Relaxed structures from a DFT study of the etch step (*O)3Si(CH3) + HF(g) + H2O(g) → (*O)2SiF(CH3) + *OH + H2O(g) (HF breaking the Si-O back bond, with H2O as the proton's relay) on amorphous SiO2 with 4.1 Si-CH3 per nm²

They can include metastable forms, forms that only their symmetry keeps from distorting, and reference structures, such as a clean host or a free molecule. Many lattices were held, and may come from another functional. Learned potentials proposed many of the starting structures, and made any amorphous part.

A slab (6 C, 1 F, 27 H, 55 O and 29 Si atoms), relaxed in r2SCAN+rVV10 with the first 34 atoms held:
118
Lattice="12.0481 0 0 -0.1842 12.0409 0 0 0 27.5" pbc="T T F"
H 6.495 8.504 6
H 1.397 2.37 6.221
H 5.891 4.253 6.189
H 11.44 11.547 6.235
O 0.269 11.591 6.618
O 0.771 2.226 6.933
O 8.161 3.645 7.092
H 10.633 4.226 7.212
Si 6.606 3.958 7.436
Si 6.571 8.685 7.449
Si 0.771 0.764 7.654
O 7.192 10.182 7.743
H 2.94 4.14 7.884
Si 9.444 3.98 8.027
O 5.941 2.668 8.148
O 7.549 7.546 8.092
O 5.076 8.57 8.086
O 2.237 0.405 8.21
O 6.488 5.182 8.481
O 9.145 0.083 8.704
O 11.695 0.874 8.784
O 9.067 5.368 8.81
O 3.884 10.753 8.875
O 9.703 2.679 8.951
Si 7.654 6.183 8.968
Si 7.948 10.878 9
Si 3.326 0.06 9.347
Si 10.2 1.178 9.301
Si 4.285 9.267 9.312
O 8.806 9.659 9.647
O 2.968 8.441 9.835
O 6.863 11.426 10.101
O 5.329 9.28 10.562
O 2.308 11.819 10.685
Si 3.005 4.31 9.333
O 2.991 5.903 9.472
O 4.466 1.168 9.665
Si 5.356 2.52 9.665
O 4.377 3.754 9.98
O 1.794 3.619 10.17
O 7.334 6.45 10.529
Si 2.849 7.028 10.595
O 6.516 2.613 10.815
O 10.332 1.088 10.903
Si 9.223 9.484 11.205
O 1.421 6.8 11.335
O 10.697 10.064 11.438
O 11.719 3.259 11.566
O 4.147 7.029 11.582
Si 1.286 3.347 11.686
O 9.05 7.971 11.71
Si 7.107 11.45 11.71
O 9.02 3.144 11.835
Si 10.447 2.334 11.935
Si 4.98 8.396 11.916
Si 7.584 2.392 12.013
Si 7.706 7.089 11.966
Si 2.03 0.317 12.132
O 7.945 0.831 12.058
O 8.194 10.343 12.097
O 2.004 1.963 12.233
O 0.339 11.874 12.356
O 6.427 7.967 12.508
O 1.65 4.591 12.687
Si 11.459 10.619 12.748
O 5.881 11.243 12.741
Si 1.177 6.159 12.816
O 3.97 9.26 12.84
O 8.059 6.001 13.085
O 0.339 9.374 13.186
O 2.811 11.682 13.249
H 3.718 2.755 13.299
O 10.746 1.791 13.414
O 4.319 3.501 13.42
O 7.02 2.693 13.524
H 5.218 3.136 13.492
O 11.726 6.197 13.45
O 1.958 7.227 13.779
Si 3.389 10.31 13.933
O 10.419 11.209 13.863
H 8.821 3.5 14.327
H 10.339 4.304 14.301
Si 1.167 8.561 14.322
Si 6.004 11.186 14.404
Si 10.335 0.666 14.508
H 3.935 4.438 14.611
H 7.161 9.089 14.619
Si 8.541 5.9 14.655
H 8.338 10.386 14.729
O 8.767 0.971 14.836
C 9.385 4.268 14.831
O 6.215 0.666 14.938
Si 7.359 1.798 14.911
O 2.264 9.604 14.86
O 4.576 10.656 14.944
Si 11.331 6.654 15.01
O 9.741 6.981 14.994
C 7.333 10.089 15.021
F 3.737 5.012 15.357
O 0.066 8.053 15.383
H 6.194 5.719 15.467
C 7.098 6.271 15.743
H 6.851 7.333 15.672
H 0.372 0.768 15.78
H 9.571 3.982 15.866
H 11.844 4.385 15.939
C 11.355 0.838 16.023
H 7.276 10.036 16.113
C 11.961 5.426 16.239
H 7.029 3.85 16.279
C 7.153 2.784 16.449
H 0.983 5.613 16.374
H 11.184 1.8 16.512
H 11.129 0.044 16.74
H 7.322 6.067 16.795
H 6.254 2.421 16.955
H 8.001 2.64 17.122
H 11.478 5.565 17.211

A slab (6 C, 1 F, 27 H, 55 O and 29 Si atoms), relaxed in r2SCAN+rVV10 with the first 34 atoms held:
118
Lattice="12.0481 0 0 -0.1842 12.0409 0 0 0 27.5" pbc="T T F"
H 6.495 8.504 6
H 1.397 2.37 6.221
H 5.891 4.253 6.189
H 11.44 11.547 6.235
O 0.269 11.591 6.618
O 0.771 2.226 6.933
O 8.161 3.645 7.092
H 10.633 4.226 7.212
Si 6.606 3.958 7.436
Si 6.571 8.685 7.449
Si 0.771 0.764 7.654
O 7.192 10.182 7.743
H 2.94 4.14 7.884
Si 9.444 3.98 8.027
O 5.941 2.668 8.148
O 7.549 7.546 8.092
O 5.076 8.57 8.086
O 2.237 0.405 8.21
O 6.488 5.182 8.481
O 9.145 0.083 8.704
O 11.695 0.874 8.784
O 9.067 5.368 8.81
O 3.884 10.753 8.875
O 9.703 2.679 8.951
Si 7.654 6.183 8.968
Si 7.948 10.878 9
Si 3.326 0.06 9.347
Si 10.2 1.178 9.301
Si 4.285 9.267 9.312
O 8.806 9.659 9.647
O 2.968 8.441 9.835
O 6.863 11.426 10.101
O 5.329 9.28 10.562
O 2.308 11.819 10.685
Si 2.946 4.273 9.354
O 2.96 5.869 9.508
Si 5.346 2.518 9.64
O 4.474 1.151 9.666
O 4.311 3.7 10.008
O 1.712 3.59 10.198
O 7.377 6.468 10.531
O 6.611 2.652 10.622
Si 2.853 7.028 10.601
O 10.261 1.03 10.902
Si 9.281 9.544 11.198
O 1.442 6.803 11.368
O 10.828 9.934 11.397
O 4.148 7.045 11.589
Si 1.27 3.276 11.736
Si 7.164 11.556 11.715
O 11.719 3.049 11.806
O 9.019 8.069 11.77
O 9.036 3.137 11.879
Si 5.009 8.396 11.917
Si 10.355 2.184 12.04
Si 7.499 2.579 11.981
Si 7.742 7.091 11.974
Si 2.054 0.294 12.136
O 8.416 10.602 12.055
O 7.717 0.994 12.185
O 2.075 1.933 12.269
O 0.355 11.853 12.326
O 6.44 7.938 12.5
O 1.671 4.547 12.693
Si 11.64 10.469 12.681
Si 1.205 6.114 12.822
O 6.016 11.127 12.785
O 4.069 9.255 12.92
O 0.668 9.308 13.016
O 8.132 5.998 13.064
O 6.768 3.313 13.2
O 2.816 11.649 13.262
O 11.742 6.178 13.412
O 10.414 1.465 13.474
H 5.894 2.975 13.507
H 3.668 2.261 13.599
O 2.03 7.106 13.842
O 10.699 10.892 13.938
Si 3.469 10.329 13.973
O 4.463 2.332 14.145
H 10.273 4.012 14.231
Si 1.294 8.51 14.288
Si 6.191 11.014 14.424
H 4.599 1.456 14.528
H 6.935 8.693 14.499
Si 10.74 0.351 14.61
H 8.685 3.292 14.555
Si 8.569 5.737 14.625
H 8.3 9.784 14.731
C 9.366 4.09 14.835
H 1.085 0.921 14.898
O 2.385 9.539 14.902
O 4.644 10.864 14.938
Si 11.345 6.65 14.962
O 9.743 6.853 15.015
C 7.246 9.62 14.975
O 6.914 0.362 15.082
O 0.06 8.09 15.249
C 0.212 0.805 15.546
H 6.371 5.151 15.454
H 6.605 6.896 15.628
O 9.499 0.306 15.652
C 7.097 5.926 15.72
H 9.634 3.945 15.885
H 11.892 4.416 15.903
H 0.061 1.753 16.071
H 7.156 9.489 16.056
Si 8.032 0.624 16.24
C -0.012 5.457 16.193
H 0.448 0.042 16.292
H 1.062 5.635 16.3
F 7.907 2.166 16.598
H 7.372 5.78 16.769
H 11.577 5.603 17.176
H 7.952 10.712 17.748
C 7.564 11.73 17.8
H 6.5 11.685 18.045
H 8.257 0.198 18.624

A slab (6 C, 1 F, 27 H, 55 O and 29 Si atoms), relaxed in r2SCAN+rVV10 with the first 34 atoms held:
118
Lattice="12.0481 0 0 -0.1842 12.0409 0 0 0 27.5" pbc="T T F"
H 6.495 8.504 6
H 1.397 2.37 6.221
H 5.891 4.253 6.189
H 11.44 11.547 6.235
O 0.269 11.591 6.618
O 0.771 2.226 6.933
O 8.161 3.645 7.092
H 10.633 4.226 7.212
Si 6.606 3.958 7.436
Si 6.571 8.685 7.449
Si 0.771 0.764 7.654
O 7.192 10.182 7.743
H 2.94 4.14 7.884
Si 9.444 3.98 8.027
O 5.941 2.668 8.148
O 7.549 7.546 8.092
O 5.076 8.57 8.086
O 2.237 0.405 8.21
O 6.488 5.182 8.481
O 9.145 0.083 8.704
O 11.695 0.874 8.784
O 9.067 5.368 8.81
O 3.884 10.753 8.875
O 9.703 2.679 8.951
Si 7.654 6.183 8.968
Si 7.948 10.878 9
Si 3.326 0.06 9.347
Si 10.2 1.178 9.301
Si 4.285 9.267 9.312
O 8.806 9.659 9.647
O 2.968 8.441 9.835
O 6.863 11.426 10.101
O 5.329 9.28 10.562
O 2.308 11.819 10.685
Si 2.991 4.3 9.333
O 2.977 5.895 9.483
O 4.467 1.169 9.656
Si 5.351 2.522 9.661
O 4.368 3.755 9.992
O 1.779 3.601 10.15
O 7.332 6.445 10.534
Si 2.83 7.032 10.591
O 6.517 2.634 10.799
O 10.331 1.091 10.903
Si 9.226 9.49 11.206
O 1.406 6.828 11.334
O 10.698 10.067 11.45
O 11.714 3.278 11.573
O 4.148 7.014 11.575
Si 1.287 3.338 11.678
O 9.048 7.975 11.709
Si 7.1 11.449 11.711
O 9.016 3.145 11.815
Si 10.446 2.343 11.931
Si 4.981 8.401 11.916
Si 7.577 2.404 12.003
Si 7.713 7.088 11.969
Si 2.03 0.32 12.136
O 7.915 0.838 12.067
O 8.197 10.351 12.095
O 1.981 1.955 12.209
O 0.343 11.861 12.373
O 6.421 7.954 12.507
O 1.684 4.608 12.636
H 4.724 5.355 12.671
O 5.874 11.208 12.73
Si 1.178 6.158 12.811
O 3.957 9.242 12.838
Si 11.442 10.629 12.772
O 8.069 6.003 13.089
O 0.294 9.371 13.234
O 2.81 11.665 13.241
H 5.521 4.17 13.329
O 10.734 1.8 13.411
O 6.997 2.752 13.492
O 4.895 4.889 13.502
O 11.739 6.177 13.462
O 1.964 7.231 13.766
Si 3.383 10.304 13.931
O 10.389 11.237 13.868
H 10.362 4.307 14.218
H 8.861 3.476 14.3
Si 1.161 8.552 14.335
Si 5.993 11.193 14.395
Si 10.291 0.696 14.513
H 3.755 4.713 14.601
Si 8.566 5.878 14.654
H 7.156 9.104 14.664
H 8.335 10.402 14.734
O 8.722 1.031 14.822
C 9.429 4.253 14.783
O 6.179 0.687 14.883
Si 7.299 1.842 14.873
O 2.263 9.594 14.861
O 4.577 10.637 14.939
Si 11.348 6.622 15.028
O 9.76 6.964 14.999
C 7.33 10.116 15.036
F 3.131 4.632 15.321
O 0.092 8.013 15.411
H 6.286 5.564 15.547
H 6.804 7.239 15.655
H 0.299 0.782 15.834
H 9.668 3.954 15.804
C 7.139 6.205 15.774
H 11.908 4.347 15.895
C 11.278 0.87 16.048
H 7.276 10.09 16.128
C 11.961 5.377 16.245
C 7.007 2.803 16.407
H 5.987 3.203 16.381
H 0.968 5.597 16.436
H 11.107 1.841 16.52
H 7.69 3.62 16.614
H 11.019 0.091 16.77
H 7.416 6.071 16.823
H 7.051 2.095 17.241
H 11.426 5.452 17.196

A slab (6 C, 1 F, 27 H, 55 O and 29 Si atoms), relaxed in r2SCAN+rVV10 with the first 34 atoms held:
118
Lattice="12.0481 0 0 -0.1842 12.0409 0 0 0 27.5" pbc="T T F"
H 6.495 8.504 6
H 1.397 2.37 6.221
H 5.891 4.253 6.189
H 11.44 11.547 6.235
O 0.269 11.591 6.618
O 0.771 2.226 6.933
O 8.161 3.645 7.092
H 10.633 4.226 7.212
Si 6.606 3.958 7.436
Si 6.571 8.685 7.449
Si 0.771 0.764 7.654
O 7.192 10.182 7.743
H 2.94 4.14 7.884
Si 9.444 3.98 8.027
O 5.941 2.668 8.148
O 7.549 7.546 8.092
O 5.076 8.57 8.086
O 2.237 0.405 8.21
O 6.488 5.182 8.481
O 9.145 0.083 8.704
O 11.695 0.874 8.784
O 9.067 5.368 8.81
O 3.884 10.753 8.875
O 9.703 2.679 8.951
Si 7.654 6.183 8.968
Si 7.948 10.878 9
Si 3.326 0.06 9.347
Si 10.2 1.178 9.301
Si 4.285 9.267 9.312
O 8.806 9.659 9.647
O 2.968 8.441 9.835
O 6.863 11.426 10.101
O 5.329 9.28 10.562
O 2.308 11.819 10.685
Si 2.991 4.296 9.337
O 3.002 5.89 9.501
O 4.473 1.161 9.653
Si 5.366 2.505 9.666
O 4.367 3.735 10
O 1.776 3.614 10.162
O 7.323 6.447 10.528
Si 2.824 7.038 10.594
O 6.495 2.629 10.84
O 10.337 1.087 10.9
Si 9.223 9.483 11.205
O 1.4 6.823 11.329
O 10.701 10.049 11.439
O 11.705 3.274 11.581
O 4.129 7.045 11.592
Si 1.275 3.336 11.687
O 9.041 7.969 11.701
Si 7.107 11.452 11.714
O 9.015 3.142 11.817
Si 10.438 2.331 11.937
Si 4.986 8.421 11.925
O 7.934 0.836 12.046
Si 7.577 2.401 12.046
H 4.993 4.163 11.979
Si 7.711 7.074 11.969
Si 2.027 0.319 12.136
O 8.198 10.345 12.095
O 1.978 1.955 12.208
H 4.711 5.589 12.44
O 0.34 11.856 12.356
O 6.415 7.939 12.512
O 1.666 4.605 12.655
O 5.104 4.75 12.738
O 5.887 11.218 12.746
Si 1.16 6.158 12.805
O 3.961 9.259 12.842
Si 11.457 10.61 12.754
O 8.096 5.994 13.077
O 0.335 9.358 13.19
O 2.8 11.669 13.249
O 10.736 1.769 13.407
O 11.717 6.198 13.443
O 7.06 2.697 13.552
O 1.959 7.209 13.775
Si 3.383 10.314 13.941
O 10.415 11.195 13.867
H 4.621 4.236 14.125
H 10.4 4.305 14.176
H 8.917 3.438 14.306
Si 1.165 8.549 14.323
Si 6.006 11.179 14.415
Si 10.323 0.654 14.514
Si 8.572 5.835 14.641
H 7.126 9.057 14.695
H 8.329 10.338 14.713
C 9.481 4.234 14.761
O 6.217 0.653 14.945
O 8.762 0.957 14.852
Si 7.348 1.799 14.925
O 2.265 9.585 14.863
O 4.575 10.641 14.948
F 4.364 3.978 15.018
Si 11.332 6.635 15.014
O 9.741 6.947 15.017
C 7.326 10.073 15.041
O 0.07 8.032 15.386
H 6.311 5.395 15.508
H 6.718 7.11 15.587
C 7.114 6.101 15.733
H 0.371 0.709 15.777
H 9.746 3.956 15.781
H -0.058 4.371 15.846
C 11.358 0.825 16.02
H 7.296 10.072 16.135
C -0.062 5.394 16.22
H 11.222 1.804 16.488
C 7.13 2.736 16.483
H 6.123 3.164 16.477
H 0.971 5.666 16.456
H 7.846 3.529 16.682
H 11.102 0.059 16.757
H 7.376 6.002 16.79
H 11.422 5.417 17.158
H 7.183 2.011 17.301

A slab (6 C, 1 F, 27 H, 55 O and 29 Si atoms), relaxed in r2SCAN+rVV10 with the first 34 atoms held:
118
Lattice="12.0481 0 0 -0.1842 12.0409 0 0 0 27.5" pbc="T T F"
H 6.495 8.504 6
H 1.397 2.37 6.221
H 5.891 4.253 6.189
H 11.44 11.547 6.235
O 0.269 11.591 6.618
O 0.771 2.226 6.933
O 8.161 3.645 7.092
H 10.633 4.226 7.212
Si 6.606 3.958 7.436
Si 6.571 8.685 7.449
Si 0.771 0.764 7.654
O 7.192 10.182 7.743
H 2.94 4.14 7.884
Si 9.444 3.98 8.027
O 5.941 2.668 8.148
O 7.549 7.546 8.092
O 5.076 8.57 8.086
O 2.237 0.405 8.21
O 6.488 5.182 8.481
O 9.145 0.083 8.704
O 11.695 0.874 8.784
O 9.067 5.368 8.81
O 3.884 10.753 8.875
O 9.703 2.679 8.951
Si 7.654 6.183 8.968
Si 7.948 10.878 9
Si 3.326 0.06 9.347
Si 10.2 1.178 9.301
Si 4.285 9.267 9.312
O 8.806 9.659 9.647
O 2.968 8.441 9.835
O 6.863 11.426 10.101
O 5.329 9.28 10.562
O 2.308 11.819 10.685
Si 2.997 4.304 9.333
O 2.989 5.9 9.48
O 4.468 1.166 9.657
Si 5.352 2.521 9.662
O 4.374 3.756 9.979
O 1.784 3.622 10.165
O 7.328 6.45 10.532
Si 2.836 7.031 10.592
O 6.523 2.628 10.795
O 10.328 1.084 10.903
Si 9.225 9.488 11.206
O 1.413 6.823 11.336
O 10.699 10.058 11.443
O 11.714 3.27 11.569
O 4.15 7.019 11.582
Si 1.287 3.342 11.688
O 9.044 7.974 11.715
Si 7.099 11.449 11.711
O 9.021 3.141 11.81
Si 10.448 2.336 11.93
Si 4.977 8.409 11.919
Si 7.579 2.404 12.002
Si 7.706 7.092 11.967
Si 2.026 0.323 12.134
O 7.912 0.836 12.075
O 8.197 10.35 12.094
O 1.978 1.957 12.213
O 0.335 11.868 12.36
O 6.415 7.955 12.514
H 4.745 5.348 12.597
O 1.652 4.607 12.667
O 5.871 11.203 12.728
Si 1.165 6.163 12.812
O 3.953 9.246 12.842
Si 11.445 10.629 12.76
O 8.041 5.995 13.085
H 5.601 4.203 13.246
O 4.705 4.563 13.164
O 0.312 9.378 13.216
O 2.797 11.664 13.244
O 10.734 1.792 13.411
O 11.717 6.204 13.446
O 7.02 2.764 13.496
O 1.95 7.226 13.78
Si 3.376 10.308 13.935
O 10.387 11.225 13.856
H 10.371 4.325 14.19
H 8.887 3.464 14.287
Si 1.155 8.558 14.334
Si 5.988 11.199 14.392
Si 10.292 0.681 14.508
H 3.909 4.675 14.519
Si 8.557 5.863 14.647
H 7.119 9.102 14.723
H 8.323 10.381 14.692
O 8.726 1.019 14.825
C 9.444 4.252 14.763
O 6.178 0.696 14.87
Si 7.307 1.841 14.871
O 2.261 9.592 14.869
O 4.571 10.65 14.939
Si 11.33 6.641 15.015
O 9.736 6.963 14.999
C 7.325 10.126 15.041
F 3.471 4.724 15.372
O 0.062 8.038 15.398
H 6.261 5.53 15.531
H 6.785 7.206 15.655
H 0.302 0.696 15.828
H 9.696 3.96 15.782
C 7.118 6.169 15.76
H 11.91 4.368 15.887
C 11.285 0.829 16.041
H 7.308 10.153 16.135
C -0.078 5.401 16.226
C 7.027 2.793 16.413
H 6.019 3.218 16.389
H 0.979 5.624 16.399
H 11.155 1.808 16.51
H 7.733 3.588 16.633
H 10.996 0.064 16.766
H 7.384 6.019 16.81
H 7.051 2.072 17.237
H 11.454 5.484 17.187

A slab (6 C, 1 F, 27 H, 55 O and 29 Si atoms), relaxed in r2SCAN+rVV10 with the first 34 atoms held:
118
Lattice="12.0481 0 0 -0.1842 12.0409 0 0 0 27.5" pbc="T T F"
H 6.495 8.504 6
H 1.397 2.37 6.221
H 5.891 4.253 6.189
H 11.44 11.547 6.235
O 0.269 11.591 6.618
O 0.771 2.226 6.933
O 8.161 3.645 7.092
H 10.633 4.226 7.212
Si 6.606 3.958 7.436
Si 6.571 8.685 7.449
Si 0.771 0.764 7.654
O 7.192 10.182 7.743
H 2.94 4.14 7.884
Si 9.444 3.98 8.027
O 5.941 2.668 8.148
O 7.549 7.546 8.092
O 5.076 8.57 8.086
O 2.237 0.405 8.21
O 6.488 5.182 8.481
O 9.145 0.083 8.704
O 11.695 0.874 8.784
O 9.067 5.368 8.81
O 3.884 10.753 8.875
O 9.703 2.679 8.951
Si 7.654 6.183 8.968
Si 7.948 10.878 9
Si 3.326 0.06 9.347
Si 10.2 1.178 9.301
Si 4.285 9.267 9.312
O 8.806 9.659 9.647
O 2.968 8.441 9.835
O 6.863 11.426 10.101
O 5.329 9.28 10.562
O 2.308 11.819 10.685
Si 2.997 4.306 9.333
O 2.992 5.9 9.471
O 4.47 1.164 9.658
Si 5.354 2.52 9.665
O 4.366 3.746 9.988
O 1.778 3.628 10.166
O 7.333 6.454 10.529
Si 2.851 7.028 10.59
O 6.515 2.625 10.81
O 10.33 1.085 10.902
Si 9.223 9.487 11.205
O 1.42 6.813 11.327
O 10.7 10.058 11.437
O 11.709 3.271 11.578
O 4.15 7.024 11.578
Si 1.281 3.341 11.685
O 9.047 7.975 11.716
Si 7.104 11.455 11.71
O 9.017 3.144 11.818
Si 10.44 2.334 11.932
Si 4.982 8.394 11.913
Si 7.572 2.408 12.02
Si 7.709 7.088 11.965
Si 2.029 0.322 12.132
O 7.921 0.84 12.067
O 8.2 10.354 12.095
O 1.98 1.958 12.214
O 0.34 11.865 12.36
O 6.425 7.959 12.514
O 1.658 4.597 12.677
Si 11.458 10.616 12.749
O 5.879 11.221 12.739
Si 1.169 6.159 12.799
O 3.97 9.246 12.844
O 8.064 5.991 13.075
O 0.335 9.364 13.184
O 2.803 11.668 13.245
O 10.733 1.776 13.407
O 11.718 6.211 13.428
O 7.045 2.727 13.53
O 1.956 7.207 13.786
Si 3.384 10.305 13.927
O 10.415 11.2 13.866
H 10.404 4.306 14.176
H 8.928 3.434 14.31
Si 1.162 8.552 14.317
Si 5.995 11.185 14.4
Si 10.321 0.659 14.507
Si 8.582 5.838 14.626
H 7.114 9.073 14.705
H 8.323 10.347 14.686
O 8.753 0.967 14.843
C 9.484 4.237 14.76
O 6.202 0.669 14.924
Si 7.344 1.801 14.874
O 2.267 9.585 14.859
O 4.57 10.648 14.944
Si 11.334 6.642 15
O 9.74 6.954 14.997
C 7.324 10.093 15.035
O 0.062 8.043 15.38
H 6.301 5.449 15.464
H 6.771 7.142 15.629
C 7.126 6.113 15.732
H 0.348 0.786 15.8
H 9.743 3.987 15.789
H -0.005 4.387 15.794
C 11.328 0.834 16.032
H 7.313 10.11 16.129
C -0.06 5.397 16.202
C 7.112 2.754 16.435
H 6.094 3.159 16.426
H 11.128 1.785 16.533
H 0.951 5.707 16.481
H 7.828 3.554 16.604
H 11.107 0.026 16.736
H 7.397 5.954 16.779
H 11.384 5.362 17.112
H 7.188 2.029 17.253
F 9.399 4.725 18.206
H 6.646 3.896 18.487
H 8.563 4.619 18.659
O 7.084 4.353 19.218
H 6.565 5.148 19.377

A slab (6 C, 1 F, 25 H, 54 O and 29 Si atoms), relaxed in r2SCAN+rVV10 with the first 34 atoms held:
115
Lattice="12.0481 0 0 -0.1842 12.0409 0 0 0 27.5" pbc="T T F"
H 6.495 8.504 6
H 1.397 2.37 6.221
H 5.891 4.253 6.189
H 11.44 11.547 6.235
O 0.269 11.591 6.618
O 0.771 2.226 6.933
O 8.161 3.645 7.092
H 10.633 4.226 7.212
Si 6.606 3.958 7.436
Si 6.571 8.685 7.449
Si 0.771 0.764 7.654
O 7.192 10.182 7.743
H 2.94 4.14 7.884
Si 9.444 3.98 8.027
O 5.941 2.668 8.148
O 7.549 7.546 8.092
O 5.076 8.57 8.086
O 2.237 0.405 8.21
O 6.488 5.182 8.481
O 9.145 0.083 8.704
O 11.695 0.874 8.784
O 9.067 5.368 8.81
O 3.884 10.753 8.875
O 9.703 2.679 8.951
Si 7.654 6.183 8.968
Si 7.948 10.878 9
Si 3.326 0.06 9.347
Si 10.2 1.178 9.301
Si 4.285 9.267 9.312
O 8.806 9.659 9.647
O 2.968 8.441 9.835
O 6.863 11.426 10.101
O 5.329 9.28 10.562
O 2.308 11.819 10.685
Si 2.949 4.287 9.352
O 2.995 5.882 9.513
Si 5.341 2.516 9.643
O 4.481 1.146 9.66
O 4.309 3.698 10.006
O 1.701 3.629 10.184
O 7.345 6.455 10.532
Si 2.862 7.035 10.609
O 6.578 2.649 10.677
O 10.273 1.063 10.903
Si 9.249 9.497 11.204
O 1.442 6.806 11.357
O 10.776 9.935 11.42
O 4.146 7.066 11.613
Si 1.248 3.303 11.718
O 9.025 8.003 11.744
Si 7.141 11.513 11.706
O 11.685 3.135 11.767
O 9.002 3.147 11.909
Si 5.009 8.42 11.936
Si 10.363 2.224 12.035
Si 7.511 2.491 11.987
Si 7.715 7.077 11.978
Si 2.011 0.307 12.117
O 7.839 0.926 12.133
O 8.305 10.473 12.079
O 2.002 1.937 12.217
O 0.316 11.851 12.283
O 6.446 7.966 12.521
O 1.67 4.561 12.689
Si 11.601 10.487 12.69
O 5.921 11.247 12.738
Si 1.202 6.126 12.816
O 4.076 9.291 12.932
O 0.627 9.324 13.032
O 8.066 5.966 13.074
O 2.757 11.656 13.248
O 6.687 2.981 13.293
O 11.741 6.182 13.41
O 10.463 1.531 13.475
O 2.024 7.126 13.829
H 3.771 1.988 13.855
O 10.661 10.943 13.93
Si 3.441 10.365 13.97
Si 1.282 8.525 14.289
H 10.236 4.068 14.364
Si 6.08 11.314 14.39
Si 10.731 0.403 14.627
H 8.67 3.315 14.554
H 3.957 3.551 14.645
Si 8.529 5.797 14.648
Si 6.058 2.334 14.651
C 4.242 2.496 14.697
H 6.99 9.126 14.714
H 8.318 10.286 14.708
O 6.62 0.809 14.829
H 1.101 0.849 14.927
C 9.288 4.131 14.904
O 2.377 9.549 14.899
O 4.59 10.951 14.937
Si 11.34 6.659 14.956
O 9.74 6.882 14.972
C 7.296 10.121 15.048
H 6.168 5.779 15.348
O 0.064 8.088 15.26
H 8.601 0.634 15.383
C 0.219 0.783 15.568
H 3.837 2.069 15.619
O 9.498 0.432 15.677
C 7.099 6.186 15.749
F 6.666 3.127 15.886
H 11.808 4.419 15.938
H 6.977 7.266 15.865
H 9.484 3.963 15.967
H 0.11 1.735 16.095
H 7.29 10.138 16.141
C -0.057 5.46 16.201
H 0.407 0.008 16.316
H 1.024 5.601 16.296
H 7.247 5.756 16.743
H 11.551 5.646 17.185

A slab (6 C, 1 F, 25 H, 54 O and 29 Si atoms), relaxed in r2SCAN+rVV10 with the first 34 atoms held:
115
Lattice="12.0481 0 0 -0.1842 12.0409 0 0 0 27.5" pbc="T T F"
H 6.495 8.504 6
H 1.397 2.37 6.221
H 5.891 4.253 6.189
H 11.44 11.547 6.235
O 0.269 11.591 6.618
O 0.771 2.226 6.933
O 8.161 3.645 7.092
H 10.633 4.226 7.212
Si 6.606 3.958 7.436
Si 6.571 8.685 7.449
Si 0.771 0.764 7.654
O 7.192 10.182 7.743
H 2.94 4.14 7.884
Si 9.444 3.98 8.027
O 5.941 2.668 8.148
O 7.549 7.546 8.092
O 5.076 8.57 8.086
O 2.237 0.405 8.21
O 6.488 5.182 8.481
O 9.145 0.083 8.704
O 11.695 0.874 8.784
O 9.067 5.368 8.81
O 3.884 10.753 8.875
O 9.703 2.679 8.951
Si 7.654 6.183 8.968
Si 7.948 10.878 9
Si 3.326 0.06 9.347
Si 10.2 1.178 9.301
Si 4.285 9.267 9.312
O 8.806 9.659 9.647
O 2.968 8.441 9.835
O 6.863 11.426 10.101
O 5.329 9.28 10.562
O 2.308 11.819 10.685
Si 2.949 4.287 9.352
O 2.996 5.881 9.513
Si 5.341 2.516 9.643
O 4.481 1.146 9.66
O 4.309 3.698 10.005
O 1.7 3.629 10.184
O 7.345 6.457 10.532
Si 2.862 7.035 10.609
O 6.578 2.65 10.678
O 10.273 1.063 10.903
Si 9.25 9.497 11.204
O 1.442 6.805 11.357
O 10.777 9.933 11.417
O 4.148 7.065 11.612
Si 1.249 3.303 11.719
O 9.026 8.003 11.746
Si 7.142 11.513 11.706
O 11.685 3.134 11.769
O 9.003 3.147 11.911
Si 5.009 8.42 11.936
Si 10.363 2.223 12.037
Si 7.511 2.491 11.988
Si 7.715 7.078 11.978
Si 2.012 0.307 12.118
O 7.838 0.926 12.133
O 8.308 10.474 12.078
O 2.003 1.937 12.217
O 0.317 11.851 12.283
O 6.447 7.968 12.521
O 1.671 4.561 12.688
Si 11.602 10.486 12.688
O 5.922 11.244 12.737
Si 1.202 6.126 12.816
O 4.077 9.291 12.933
O 0.63 9.324 13.03
O 8.064 5.965 13.074
O 2.759 11.656 13.248
O 6.687 2.981 13.294
O 11.741 6.181 13.409
O 10.463 1.529 13.476
H 3.772 2.011 13.84
O 2.023 7.126 13.829
O 10.659 10.94 13.926
Si 3.441 10.365 13.971
Si 1.281 8.525 14.288
H 10.235 4.065 14.365
Si 6.081 11.313 14.389
Si 10.729 0.398 14.626
H 8.67 3.31 14.558
Si 8.529 5.795 14.647
Si 6.057 2.332 14.652
C 4.241 2.487 14.701
H 3.953 3.543 14.69
H 8.311 10.26 14.667
O 6.623 0.808 14.828
H 6.967 9.124 14.75
H 1.093 0.876 14.92
C 9.288 4.129 14.905
O 2.376 9.55 14.899
O 4.591 10.95 14.937
Si 11.341 6.658 14.955
O 9.74 6.879 14.97
C 7.3 10.122 15.046
O 0.061 8.09 15.257
H 8.599 0.629 15.38
H 6.19 5.682 15.433
C 0.218 0.772 15.568
H 3.837 2.025 15.606
O 9.495 0.424 15.674
C 7.103 6.189 15.753
H 6.91 7.264 15.769
F 6.665 3.123 15.888
H 9.484 3.963 15.968
H 11.804 4.421 15.95
H 0.1 1.705 16.127
H 7.333 10.17 16.138
C -0.052 5.463 16.201
H 1.031 5.599 16.285
H 0.244 12.017 16.288
H 7.317 5.871 16.777
H 11.567 5.661 17.188
